Relaxed crystal structures

Li2MgZrO4 (Imm2), relaxed in r2SCAN:
{"group": "Imm2", "cell": {"a": 4.211, "b": 4.198, "c": 8.998}, "sites": [["Zr", "2a", 0, 0, 0.001], ["Mg", "2b", 0, 0.5, 0.2529], ["Li", "2a", 0, 0, 0.5242], ["Li", "2b", 0, 0.5, 0.753], ["O", "2a", 0, 0, 0.2293], ["O", "2a", 0, 0, 0.7681], ["O", "2b", 0, 0.5, 0.0164], ["O", "2b", 0, 0.5, 0.4878]]}

Li2MgHfO4 (Imm2), relaxed in r2SCAN:
{"group": "Imm2", "cell": {"a": 4.181, "b": 4.167, "c": 9.017}, "sites": [["Hf", "2a", 0, 0, 0.001], ["Mg", "2b", 0, 0.5, 0.2533], ["Li", "2a", 0, 0, 0.5264], ["Li", "2b", 0, 0.5, 0.7535], ["O", "2a", 0, 0, 0.2274], ["O", "2a", 0, 0, 0.7702], ["O", "2b", 0, 0.5, 0.0157], ["O", "2b", 0, 0.5, 0.4887]]}

Li3MgTaO5 (Cm), relaxed in r2SCAN:
{"group": "Cm", "cell": {"a": 9.457, "b": 4.047, "c": 6.541, "beta": 131.74}, "sites": [["Li", "2a", 0, 0, 0], ["Li", "2a", 0.1938, 0, 0.5914], ["Li", "2a", 0.4388, 0, 0.2189], ["Mg", "2a", 0.6374, 0, 0.8316], ["Ta", "2a", 0.8188, 0, 0.4198], ["O", "2a", 0.0916, 0, 0.7733], ["O", "2a", 0.3373, 0, 0.4451], ["O", "2a", 0.5624, 0, 0.0686], ["O", "2a", 0.7285, 0, 0.6165], ["O", "2a", 0.9049, 0, 0.2133]]}

NaLi2TaO4 (C2/m), relaxed in r2SCAN:
{"group": "C2/m", "cell": {"a": 10.395, "b": 4.083, "c": 8.992, "beta": 120.25}, "sites": [["Na", "4i", 0.1434, 0, 0.4195], ["Li", "4i", 0.0745, 0, 0.9191], ["Li", "4i", 0.3678, 0, 0.8673], ["Ta", "4i", 0.3783, 0, 0.2901], ["O", "4i", 0.1225, 0, 0.7142], ["O", "4i", 0.1653, 0, 0.1719], ["O", "4i", 0.3939, 0, 0.5262], ["O", "4i", 0.4275, 0, 0.1131]]}

Li3CaTaO5 (Cm), relaxed in r2SCAN:
{"group": "Cm", "cell": {"a": 9.749, "b": 4.084, "c": 7.014, "beta": 127.69}, "sites": [["Li", "2a", 0, 0, 0], ["Li", "2a", 0.1266, 0, 0.4629], ["Li", "2a", 0.4325, 0, 0.1855], ["Ca", "2a", 0.608, 0, 0.7614], ["Ta", "2a", 0.7778, 0, 0.332], ["O", "2a", 0.0173, 0, 0.6299], ["O", "2a", 0.2776, 0, 0.3305], ["O", "2a", 0.5415, 0, 0.0223], ["O", "2a", 0.6761, 0, 0.4982], ["O", "2a", 0.8749, 0, 0.1451]]}

Li3CaTaO5 (P1), relaxed in r2SCAN:
{"group": "P1", "cell": {"a": 5.48, "b": 5.496, "c": 8.157, "alpha": 68.48, "beta": 69.19, "gamma": 81.56}, "sites": [["Ta", "1a", 0, 0, 0.0135], ["Ta", "1a", -0.0209, 0.0097, 0.5117], ["Ca", "1a", 0.4067, 0.2479, 0.1188], ["Ca", "1a", 0.7596, 0.4342, 0.7123], ["Li", "1a", 0.4288, 0.1885, 0.6034], ["Li", "1a", 0.8149, 0.4834, 0.1995], ["Li", "1a", 0.5153, 0.8254, 0.4348], ["Li", "1a", 0.5569, 0.8612, 0.9105], ["Li", "1a", 0.1596, 0.5827, 0.3447], ["Li", "1a", 0.1488, 0.5751, 0.8305], ["O", "1a", 0.0265, -0.0023, 0.262], ["O", "1a", -0.0413, 0.0111, 0.7775], ["O", "1a", 0.3455, 0.1973, 0.8716], ["O", "1a", 0.3106, 0.1903, 0.413], ["O", "1a", 0.6578, 0.8461, 0.1513], ["O", "1a", 0.6313, 0.8493, 0.6404], ["O", "1a", 0.8312, 0.3589, 0.9871], ["O", "1a", 0.8029, 0.3577, 0.4571], ["O", "1a", 0.1924, 0.6635, 0.0522], ["O", "1a", 0.153, 0.6635, 0.568]]}

Li4LuTaO6 (Imm2), relaxed in HSE06:
{"group": "Imm2", "cell": {"a": 6.465, "b": 9.349, "c": 4.259}, "sites": [["Li", "8e", 0.2427, 0.1541, 0], ["Lu", "2a", 0, 0, 0.4894], ["Ta", "2b", 0, 0.5, 0.0263], ["O", "2a", 0, 0, 0.9891], ["O", "2b", 0, 0.5, 0.4778], ["O", "8e", 0.2219, 0.3578, 0.9836]]}

Li4ScTaO6 (Immm), relaxed in r2SCAN:
{"group": "Immm", "cell": {"a": 4.095, "b": 6.28, "c": 9.417}, "sites": [["Li", "8l", 0, 0.2618, 0.3454], ["Sc", "2a", 0, 0, 0], ["Ta", "2d", 0.5, 0, 0.5], ["O", "2b", 0, 0.5, 0.5], ["O", "2c", 0.5, 0.5, 0], ["O", "8l", 0, 0.2674, 0.1406]]}

Li5ZrTaO7 (C2/m), relaxed in HSE06:
{"group": "C2/m", "cell": {"a": 9.604, "b": 4.073, "c": 14.389, "beta": 102.52}, "sites": [["Li", "4i", 0.0354, 0, 0.2325], ["Li", "4i", 0.1105, 0, 0.9617], ["Li", "4i", 0.1604, 0, 0.4922], ["Li", "4i", 0.2814, 0, 0.7051], ["Li", "4i", 0.414, 0, 0.9194], ["Zr", "4i", 0.4377, 0, 0.3867], ["Ta", "4i", 0.3008, 0, 0.1616], ["O", "4i", 0.0822, 0, 0.6095], ["O", "4i", 0.1038, 0, 0.1018], ["O", "4i", 0.1954, 0, 0.834], ["O", "4i", 0.2377, 0, 0.29], ["O", "4i", 0.3668, 0, 0.5191], ["O", "4i", 0.3757, 0, 0.0509], ["O", "4i", 0.4987, 0, 0.2542]]}

Li3CaNbO5 (P1), relaxed in HSE06:
{"group": "P1", "cell": {"a": 5.264, "b": 4.102, "c": 7.012, "alpha": 89.9, "beta": 123.91, "gamma": 67.05}, "sites": [["Li", "1a", 0, 0.01, 0], ["Li", "1a", 0.2334, 0.8917, 0.4447], ["Li", "1a", 0.852, 0.5825, 0.1729], ["Ca", "1a", 0.2006, 0.4031, 0.747], ["Nb", "1a", 0.5417, 0.2559, 0.3185], ["O", "1a", 0.0181, 0.9937, 0.6114], ["O", "1a", 0.539, 0.7324, 0.3156], ["O", "1a", 0.0746, 0.4649, 0.0118], ["O", "1a", 0.3362, 0.3334, 0.481], ["O", "1a", 0.7349, 0.1362, 0.1305]]}

Li5Sc2TaO8 (C2), relaxed in r2SCAN:
{"group": "C2", "cell": {"a": 9.588, "b": 4.12, "c": 8.854, "beta": 117.88}, "sites": [["Ta", "2a", 0, 0.028, 0], ["Sc", "4c", 0.2611, -0.0016, 0.3772], ["Li", "4c", 0.2631, 0.5043, 0.1186], ["Li", "4c", -0.0019, 0.5051, 0.2556], ["Li", "2b", 0, -0.0008, 0.5], ["O", "2a", 0, 0.4999, 0], ["O", "2b", 0, 0.4995, 0.5], ["O", "4c", 0.2338, 0.0005, 0.123], ["O", "4c", 0.0029, -0.0012, 0.2232], ["O", "4c", 0.2547, 0.499, 0.3929]]}

Li5Sc2TaO8 (C2), relaxed in HSE06:
{"group": "C2", "cell": {"a": 9.606, "b": 4.101, "c": 8.924, "beta": 118.26}, "sites": [["Li", "2a", 0, 0, 0], ["Li", "4c", 0.0014, 0.5053, 0.2433], ["Li", "4c", 0.2363, 0.0049, 0.3834], ["Sc", "4c", 0.2391, 0.4993, 0.1228], ["Ta", "2b", 0, 0.0268, 0.5], ["O", "2a", 0, 0.5003, 0], ["O", "2b", 0, 0.5007, 0.5], ["O", "4c", 0.0029, 0.9997, 0.721], ["O", "4c", 0.2335, 0.0013, 0.6242], ["O", "4c", 0.2451, 0.9998, 0.1048]]}

Li3Mg4TaO8 (Cm), relaxed in r2SCAN:
{"group": "Cm", "cell": {"a": 9.415, "b": 4.117, "c": 8.533, "beta": 116.93}, "sites": [["Li", "2a", 0, 0, 0], ["Li", "2a", 0.2404, 0, 0.8721], ["Li", "2a", 0.5131, 0, 0.2699], ["Mg", "2a", 0.0081, 0, 0.526], ["Mg", "2a", 0.2527, 0, 0.3983], ["Mg", "2a", 0.4953, 0, 0.764], ["Mg", "2a", 0.7519, 0, 0.651], ["Ta", "2a", 0.7597, 0, 0.1336], ["O", "2a", 0.2503, 0, 0.6358], ["O", "2a", 0.2608, 0, 0.1487], ["O", "2a", 0.5052, 0, 0.5258], ["O", "2a", 0.5306, 0, 0.0242], ["O", "2a", 0.7558, 0, 0.9054], ["O", "2a", 0.7568, 0, 0.3749], ["O", "2a", 0.9939, 0, 0.7593], ["O", "2a", 0.9953, 0, 0.2666]]}
